Relaxed surfaces of W17InP2 (P4/mmm)

Miller indices refer to the conventional cell with roughly a = 3.2 Å, c = 33.2 Å. A slab's termination, or an adsorbate's site, needn't be the most stable one. Unless it was free, the lattice is the bulk crystal's, which may come from another functional.

A (111) slab (5 In, 10 P and 85 W atoms), relaxed in r2SCAN with the first 37 atoms held:
100
Lattice="4.4802 0 0 2.2401 33.2543 0 0 0 25.7284" pbc="T T F"
W 4.48 4.294 10.856
W 2.24 5.876 10.963
W 4.48 7.452 11.07
W 2.24 9.038 11.177
W 4.48 10.568 11.28
W 2.24 12.214 11.391
P 4.48 13.333 11.467
In 4.48 16.099 11.653
P 4.48 18.865 11.84
W 2.24 19.984 11.916
W 4.48 21.63 12.027
W 2.24 23.16 12.13
W 4.48 24.746 12.237
W 2.24 26.322 12.344
W 4.48 27.904 12.45
W 2.24 29.488 12.557
W 4.48 31.069 12.664
W 2.24 32.651 12.771
W 2.24 0.979 12.878
W 4.48 2.56 12.984
W 2.24 4.143 13.091
W 4.48 5.725 13.198
W 2.24 7.301 13.305
W 4.48 8.887 13.412
W 2.24 10.417 13.515
W 4.48 12.064 13.626
P 2.24 13.182 13.702
In 2.24 15.948 13.888
P 2.24 18.714 14.075
W 4.48 19.833 14.151
W 2.24 21.479 14.262
W 4.48 23.009 14.365
W 2.24 24.595 14.472
W 4.48 26.171 14.579
W 2.24 27.753 14.685
W 4.48 29.337 14.792
W 2.24 30.918 14.899
P 4.48 19.799 6.967
W 2.24 20.541 7.561
W 4.48 22.173 7.619
W 2.24 23.631 7.73
W 4.48 25.163 7.834
W 2.24 26.716 7.938
W 4.48 28.271 8.06
W 2.24 29.83 8.16
W 4.48 31.401 8.265
W 2.24 32.965 8.37
W 2.24 1.28 8.478
W 4.48 2.849 8.586
W 2.24 4.419 8.701
W 4.48 5.979 8.79
P 2.24 13.043 8.847
W 2.24 7.544 8.898
W 4.48 9.081 8.998
W 2.24 10.558 9.092
W 4.48 12.173 9.29
P 2.24 19.064 9.526
W 4.48 20.204 9.641
In 2.24 16.301 9.767
W 2.24 21.839 9.767
W 4.48 23.386 9.907
W 2.24 24.949 10.003
W 4.48 26.518 10.111
W 2.24 28.088 10.217
W 4.48 29.665 10.327
W 2.24 31.238 10.425
W 4.48 32.814 10.532
W 4.48 1.135 10.638
W 2.24 2.711 10.752
W 4.48 32.489 15.009
W 4.48 0.809 15.115
W 2.24 2.381 15.215
W 4.48 3.957 15.324
W 2.24 5.53 15.433
W 4.48 7.094 15.541
W 2.24 8.667 15.646
W 4.48 10.201 15.766
W 2.24 11.852 15.899
P 4.48 12.935 16.016
In 4.48 16.431 15.97
W 2.24 19.903 16.259
W 4.48 21.518 16.457
W 2.24 22.982 16.55
W 4.48 24.509 16.648
P 4.48 19.028 16.719
W 2.24 26.075 16.759
W 4.48 27.627 16.842
In 2.24 14.638 17.01
W 2.24 29.195 16.954
W 4.48 30.765 17.061
W 2.24 32.335 17.17
W 2.24 0.648 17.275
W 4.48 2.217 17.38
W 2.24 3.778 17.482
W 4.48 5.325 17.609
W 2.24 6.881 17.713
W 4.48 8.402 17.817
W 2.24 9.862 17.927
W 4.48 11.471 17.987
P 2.24 12.285 18.577

A (110) slab (5 In, 10 P and 85 W atoms), relaxed in r2SCAN:
100
Lattice="4.4802 0 0 0 33.1788 0 0 0 23.7005" pbc="T T F"
P 2.24 13.231 6.971
P 2.24 19.948 6.971
W 0 0 7.414
W 2.24 1.559 7.415
W 0 3.119 7.419
W 2.24 4.676 7.428
W 0 6.226 7.416
W 2.24 7.784 7.426
W 0 9.315 7.436
W 2.24 10.785 7.432
W 2.24 22.393 7.432
W 0 23.863 7.436
W 2.24 25.394 7.426
W 0 26.953 7.416
W 2.24 28.503 7.428
W 0 30.059 7.419
W 2.24 31.62 7.415
W 0 12.42 7.506
W 0 20.759 7.506
In 2.24 16.589 8.031
W 2.24 0 9.594
W 0 1.563 9.594
W 2.24 3.125 9.602
W 0 4.693 9.6
W 2.24 6.262 9.601
W 0 7.829 9.607
W 2.24 9.401 9.623
W 0 10.947 9.597
W 2.24 12.606 9.565
P 0 13.77 9.575
P 0 19.409 9.575
W 2.24 20.573 9.565
W 0 22.232 9.597
W 2.24 23.778 9.623
W 0 25.35 9.607
W 2.24 26.917 9.601
W 0 28.486 9.6
W 2.24 30.054 9.602
W 0 31.616 9.594
In 0 16.589 10.028
W 0 0 11.85
W 2.24 1.562 11.85
W 0 3.127 11.85
W 2.24 4.689 11.85
W 0 6.258 11.85
W 2.24 7.824 11.85
W 0 9.427 11.85
W 2.24 10.989 11.85
W 0 12.627 11.85
P 2.24 13.705 11.85
In 2.24 16.589 11.85
P 2.24 19.473 11.85
W 0 20.552 11.85
W 2.24 22.19 11.85
W 0 23.752 11.85
W 2.24 25.354 11.85
W 0 26.921 11.85
W 2.24 28.489 11.85
W 0 30.052 11.85
W 2.24 31.616 11.85
In 0 16.589 13.673
W 2.24 0 14.107
W 0 1.563 14.107
W 2.24 3.125 14.099
W 0 4.693 14.101
W 2.24 6.262 14.099
W 0 7.829 14.093
W 2.24 9.401 14.078
W 0 10.947 14.103
W 2.24 12.606 14.136
P 0 13.77 14.126
P 0 19.409 14.126
W 2.24 20.573 14.136
W 0 22.232 14.103
W 2.24 23.778 14.078
W 0 25.35 14.093
W 2.24 26.917 14.099
W 0 28.486 14.101
W 2.24 30.054 14.099
W 0 31.616 14.107
In 2.24 16.589 15.669
W 0 12.42 16.195
W 0 20.759 16.195
W 0 0 16.287
W 2.24 1.559 16.285
W 0 3.119 16.281
W 2.24 4.676 16.272
W 0 6.226 16.285
W 2.24 7.784 16.274
W 0 9.315 16.265
W 2.24 10.785 16.269
W 2.24 22.393 16.269
W 0 23.863 16.265
W 2.24 25.394 16.274
W 0 26.953 16.285
W 2.24 28.503 16.272
W 0 30.059 16.281
W 2.24 31.62 16.285
P 2.24 13.231 16.729
P 2.24 19.948 16.729

A (112) slab (5 In, 10 P and 85 W atoms), relaxed in r2SCAN with the first 41 atoms held:
100
Lattice="4.4802 0 0 0 33.4799 0 0 0 27.6889" pbc="T T F"
W 2.24 0.372 11.651
P 0 18.288 11.81
W 0 1.943 11.863
W 2.24 19.399 11.96
W 2.24 3.516 12.076
W 0 21.034 12.181
W 0 5.087 12.288
W 2.24 22.555 12.386
W 2.24 6.653 12.499
W 0 24.129 12.599
W 0 8.227 12.712
W 2.24 25.695 12.81
W 2.24 9.748 12.917
W 0 27.266 13.022
W 0 11.383 13.138
W 2.24 28.839 13.235
P 2.24 12.494 13.288
W 0 30.41 13.447
In 2.24 15.241 13.659
W 2.24 31.981 13.659
W 0 0.073 13.871
P 2.24 17.988 14.03
W 2.24 1.643 14.083
W 0 19.099 14.18
W 0 3.216 14.296
W 2.24 20.735 14.401
W 2.24 4.788 14.508
W 0 22.255 14.606
W 0 6.353 14.719
W 2.24 23.83 14.819
W 2.24 7.928 14.932
W 0 25.395 15.03
W 0 9.448 15.137
W 2.24 26.966 15.242
W 2.24 11.083 15.358
P 0 12.194 15.508
W 0 28.539 15.455
W 2.24 30.11 15.667
In 0 14.941 15.879
W 0 31.681 15.879
W 2.24 33.253 16.091
P 0 19.588 6.956
W 2.24 20.26 7.63
W 0 21.882 7.812
W 2.24 23.327 8.027
W 0 24.844 8.235
W 2.24 26.383 8.443
W 0 27.925 8.668
W 2.24 29.474 8.871
W 0 31.033 9.08
W 2.24 32.588 9.291
W 0 0.667 9.504
P 2.24 18.687 9.51
W 2.24 2.227 9.717
W 0 19.784 9.715
W 0 3.786 9.934
W 2.24 21.377 9.931
W 2.24 5.337 10.126
W 0 22.93 10.186
W 0 6.892 10.338
W 2.24 24.476 10.385
W 2.24 8.415 10.542
W 0 26.042 10.597
W 0 9.879 10.73
P 0 12.391 10.69
W 2.24 27.597 10.808
W 2.24 11.477 11.041
W 0 29.166 11.022
W 2.24 30.726 11.225
W 0 32.291 11.436
In 0 15.224 11.65
W 0 1.325 16.298
W 2.24 19.009 16.301
W 2.24 2.891 16.513
P 0 18.142 16.6
W 0 20.63 16.608
W 0 4.451 16.725
W 2.24 22.087 16.788
W 2.24 6.009 16.938
W 0 23.603 16.984
W 0 7.567 17.146
W 2.24 25.156 17.202
W 2.24 9.1 17.369
W 0 26.703 17.386
W 0 10.718 17.607
W 2.24 28.259 17.605
In 2.24 16.081 17.724
P 2.24 11.861 17.781
W 0 29.819 17.811
W 2.24 31.379 18.023
W 0 32.936 18.234
W 2.24 1.016 18.448
W 0 2.57 18.653
In 0 13.613 18.848
W 2.24 4.112 18.88
W 0 5.659 19.087
W 2.24 7.177 19.293
W 0 8.629 19.505
W 2.24 10.245 19.646
P 0 11.02 20.259

A (112) slab (5 In, 10 P and 85 W atoms), relaxed in r2SCAN with the first 42 atoms held:
100
Lattice="4.4802 0 0 0 33.4799 0 0 0 27.3179" pbc="T T F"
In 0 15.541 11.439
W 0 32.281 11.439
W 2.24 0.372 11.651
P 0 18.288 11.81
W 0 1.943 11.863
W 2.24 19.399 11.96
W 2.24 3.516 12.076
W 0 21.034 12.181
W 0 5.087 12.288
W 2.24 22.555 12.386
W 2.24 6.653 12.499
W 0 24.129 12.599
W 0 8.227 12.712
W 2.24 25.695 12.81
W 2.24 9.748 12.917
W 0 27.266 13.022
W 0 11.383 13.138
W 2.24 28.839 13.235
P 2.24 12.494 13.288
W 0 30.41 13.447
In 2.24 15.241 13.659
W 2.24 31.981 13.659
W 0 0.073 13.871
P 2.24 17.988 14.03
W 2.24 1.643 14.083
W 0 19.099 14.18
W 0 3.216 14.296
W 2.24 20.735 14.401
W 2.24 4.788 14.508
W 0 22.255 14.606
W 0 6.353 14.719
W 2.24 23.83 14.819
W 2.24 7.928 14.932
W 0 25.395 15.03
W 0 9.448 15.137
W 2.24 26.966 15.242
W 2.24 11.083 15.358
P 0 12.194 15.508
W 0 28.539 15.455
W 2.24 30.11 15.667
In 0 14.941 15.879
W 0 31.681 15.879
P 0 19.547 7.015
W 2.24 20.255 7.65
W 0 21.876 7.816
W 2.24 23.321 8.026
W 0 24.84 8.232
W 2.24 26.384 8.44
W 0 27.924 8.667
W 2.24 29.473 8.871
W 0 31.032 9.081
W 2.24 32.589 9.293
W 0 0.667 9.506
In 2.24 15.969 9.535
P 2.24 18.659 9.522
W 2.24 2.227 9.715
W 0 19.78 9.701
W 0 3.783 9.931
W 2.24 21.403 9.94
W 2.24 5.329 10.119
W 0 22.93 10.184
W 0 6.881 10.333
W 2.24 24.484 10.384
W 2.24 8.403 10.534
P 0 12.353 10.642
W 0 26.04 10.595
W 0 9.865 10.725
W 2.24 27.599 10.806
W 2.24 11.468 11.03
W 0 29.163 11.021
W 2.24 30.724 11.225
W 2.24 33.238 16.093
W 0 1.319 16.297
W 2.24 19.014 16.288
W 2.24 2.883 16.512
W 0 20.618 16.592
W 0 4.442 16.723
P 0 18.129 16.676
W 2.24 22.08 16.784
W 2.24 5.999 16.934
W 0 23.601 16.984
W 0 7.552 17.134
W 2.24 25.153 17.199
W 2.24 9.079 17.378
W 0 26.699 17.387
W 0 10.702 17.617
W 2.24 28.256 17.603
P 2.24 11.824 17.796
In 2.24 14.513 17.783
W 0 29.815 17.812
W 2.24 31.373 18.025
W 0 32.93 18.237
W 2.24 1.009 18.447
W 0 2.558 18.651
W 2.24 4.099 18.878
W 0 5.642 19.086
W 2.24 7.162 19.292
W 0 8.607 19.502
W 2.24 10.227 19.668
P 0 10.935 20.302

A (113) slab (5 In, 10 P and 85 W atoms), relaxed in r2SCAN with the first 55 atoms held:
100
Lattice="4.4802 0 0 2.2401 33.8525 0 0 0 29.0081" pbc="T T F"
W 2.24 5.986 11.686
W 4.48 28.522 11.679
P 4.48 17.642 11.761
W 4.48 7.544 12.001
W 2.24 18.741 11.984
W 2.24 30.075 11.994
W 2.24 9.047 12.306
W 4.48 20.358 12.311
W 4.48 31.629 12.309
W 4.48 10.664 12.633
W 2.24 21.862 12.616
W 2.24 33.183 12.623
W 2.24 0.884 12.938
P 2.24 11.763 12.856
W 4.48 23.419 12.931
W 2.24 24.967 13.245
W 4.48 2.44 13.253
In 2.24 14.48 13.406
W 2.24 3.994 13.568
W 4.48 26.521 13.56
W 4.48 5.542 13.881
W 2.24 28.077 13.875
P 2.24 17.197 13.957
W 2.24 7.099 14.197
W 4.48 18.296 14.179
W 4.48 29.63 14.189
W 4.48 8.603 14.501
W 2.24 19.913 14.507
W 2.24 31.184 14.504
W 2.24 10.22 14.829
W 4.48 21.417 14.811
W 4.48 32.739 14.819
W 4.48 0.439 15.133
P 4.48 11.319 15.052
W 2.24 22.974 15.127
W 2.24 1.995 15.449
W 4.48 24.522 15.44
In 4.48 14.036 15.602
W 4.48 3.549 15.763
W 2.24 26.076 15.755
W 2.24 5.097 16.077
W 4.48 27.632 16.07
P 4.48 16.753 16.152
W 4.48 6.654 16.392
W 2.24 17.852 16.375
W 2.24 29.185 16.385
W 2.24 8.158 16.697
W 4.48 19.469 16.702
W 4.48 30.74 16.7
W 4.48 9.775 17.024
W 2.24 20.972 17.007
W 2.24 32.294 17.014
P 2.24 10.874 17.247
W 4.48 22.53 17.322
W 4.48 33.847 17.329
P 4.48 19.186 7.083
W 2.24 19.854 7.755
W 4.48 21.468 8.015
W 2.24 22.896 8.314
W 4.48 24.404 8.617
W 2.24 25.926 8.928
W 4.48 27.449 9.248
In 2.24 15.408 9.546
P 2.24 18.12 9.523
W 2.24 28.985 9.557
W 4.48 19.236 9.767
W 4.48 30.527 9.877
W 2.24 20.858 10.1
W 2.24 32.07 10.191
W 4.48 22.365 10.443
W 4.48 33.616 10.509
W 2.24 23.91 10.742
W 4.48 1.317 10.821
W 2.24 2.878 11.138
W 4.48 25.446 11.054
W 4.48 4.424 11.438
W 2.24 26.989 11.366
In 4.48 14.847 11.51
W 4.48 1.529 17.642
W 2.24 24.092 17.569
In 2.24 13.606 17.657
W 4.48 25.638 17.872
W 2.24 3.069 17.954
W 2.24 27.199 18.186
W 4.48 4.614 18.267
W 4.48 28.752 18.5
W 2.24 6.152 18.564
W 2.24 30.299 18.816
W 4.48 7.679 18.916
W 4.48 31.842 19.131
W 2.24 9.273 19.237
P 4.48 10.356 19.505
W 2.24 33.384 19.451
W 2.24 1.066 19.76
W 4.48 2.587 20.081
W 2.24 4.107 20.389
W 4.48 5.609 20.693
W 2.24 7.036 20.998
W 4.48 8.649 21.275
P 2.24 9.282 21.981

A (113) slab (5 In, 10 P and 85 W atoms), relaxed in r2SCAN with the first 60 atoms held:
100
Lattice="4.4802 0 0 2.2401 33.8525 0 0 0 29.5584" pbc="T T F"
W 2.24 5.986 11.686
W 4.48 28.522 11.679
P 4.48 17.642 11.761
W 4.48 7.544 12.001
W 2.24 18.741 11.984
W 2.24 30.075 11.994
W 2.24 9.047 12.306
W 4.48 20.358 12.311
W 4.48 31.629 12.309
W 4.48 10.664 12.633
W 2.24 21.862 12.616
W 2.24 33.183 12.623
W 2.24 0.884 12.938
P 2.24 11.763 12.856
W 4.48 23.419 12.931
W 2.24 24.967 13.245
W 4.48 2.44 13.253
In 2.24 14.48 13.406
W 2.24 3.994 13.568
W 4.48 26.521 13.56
W 4.48 5.542 13.881
W 2.24 28.077 13.875
P 2.24 17.197 13.957
W 2.24 7.099 14.197
W 4.48 18.296 14.179
W 4.48 29.63 14.189
W 4.48 8.603 14.501
W 2.24 19.913 14.507
W 2.24 31.184 14.504
W 2.24 10.22 14.829
W 4.48 21.417 14.811
W 4.48 32.739 14.819
W 4.48 0.439 15.133
P 4.48 11.319 15.052
W 2.24 22.974 15.127
W 2.24 1.995 15.449
W 4.48 24.522 15.44
In 4.48 14.036 15.602
W 4.48 3.549 15.763
W 2.24 26.076 15.755
W 2.24 5.097 16.077
W 4.48 27.632 16.07
P 4.48 16.753 16.152
W 4.48 6.654 16.392
W 2.24 17.852 16.375
W 2.24 29.185 16.385
W 2.24 8.158 16.697
W 4.48 19.469 16.702
W 4.48 30.74 16.7
W 4.48 9.775 17.024
W 2.24 20.972 17.007
W 2.24 32.294 17.014
P 2.24 10.874 17.247
W 4.48 22.53 17.322
W 4.48 33.847 17.329
W 4.48 1.55 17.644
W 2.24 24.078 17.636
In 2.24 13.591 17.797
W 2.24 3.104 17.959
W 4.48 25.632 17.951
P 4.48 19.253 7.015
W 2.24 19.885 7.722
W 4.48 21.493 8.01
W 2.24 22.918 8.315
W 4.48 24.419 8.617
W 2.24 25.936 8.926
W 4.48 27.455 9.246
P 2.24 18.188 9.493
W 2.24 28.989 9.556
W 4.48 19.254 9.77
W 4.48 30.527 9.874
W 2.24 20.844 10.088
W 2.24 32.069 10.19
W 4.48 22.368 10.446
W 4.48 33.614 10.507
W 2.24 23.907 10.743
W 4.48 1.317 10.823
W 2.24 2.877 11.137
W 4.48 25.45 11.055
W 4.48 4.427 11.443
W 2.24 26.989 11.367
W 2.24 27.195 18.197
W 4.48 4.618 18.274
W 4.48 28.748 18.503
W 2.24 6.162 18.579
W 2.24 30.296 18.816
W 4.48 7.662 18.897
W 4.48 31.845 19.131
W 2.24 9.272 19.235
W 2.24 33.391 19.447
P 4.48 10.424 19.485
W 2.24 1.077 19.756
In 4.48 13.865 19.88
W 4.48 2.597 20.083
W 2.24 4.127 20.401
W 4.48 5.629 20.701
In 2.24 11.889 20.772
W 2.24 7.059 20.998
W 4.48 8.661 21.239
P 2.24 9.388 21.922
